Relaxed crystal structures

Cs2PbBr6 (Fm-3m), relaxed in r2SCAN+rVV10:
{"group": "Fm-3m", "cell": {"a": 10.86}, "sites": [["Cs", "8c", 0.25, 0.25, 0.25], ["Pb", "4a", 0, 0, 0], ["Br", "24e", 0.2499, 0, 0]]}

Na2Pb3Br8 (C2/m), relaxed in r2SCAN+rVV10:
{"group": "C2/m", "cell": {"a": 13.55, "b": 8.687, "c": 7.422, "beta": 91.28}, "sites": [["Na", "4i", 0.2793, 0, 0.989], ["Pb", "2a", 0, 0, 0], ["Pb", "4h", 0, 0.2531, 0.5], ["Br", "4i", 0.1347, 0, 0.3278], ["Br", "4i", 0.3784, 0, 0.6498], ["Br", "8j", 0.1342, 0.2347, 0.8334]]}

AgPbBr3 (Cmcm), relaxed in r2SCAN+rVV10:
{"group": "Cmcm", "cell": {"a": 4.189, "b": 13.357, "c": 9.915}, "sites": [["Pb", "4c", 0, 0.2494, 0.25], ["Ag", "4a", 0, 0, 0], ["Br", "4c", 0, 0.9152, 0.25], ["Br", "8f", 0, 0.3565, 0.5619]]}

Na2Pb3Br8 (R-3m), relaxed in r2SCAN+rVV10:
{"group": "R-3m", "cell": {"a": 8.465, "c": 21.959}, "sites": [["Na", "6c", 0, 0, 0.1615], ["Pb", "9e", 0.5, 0, 0], ["Br", "6c", 0, 0, 0.4146], ["Br", "18h", 0.8292, 0.1708, 0.0825]]}
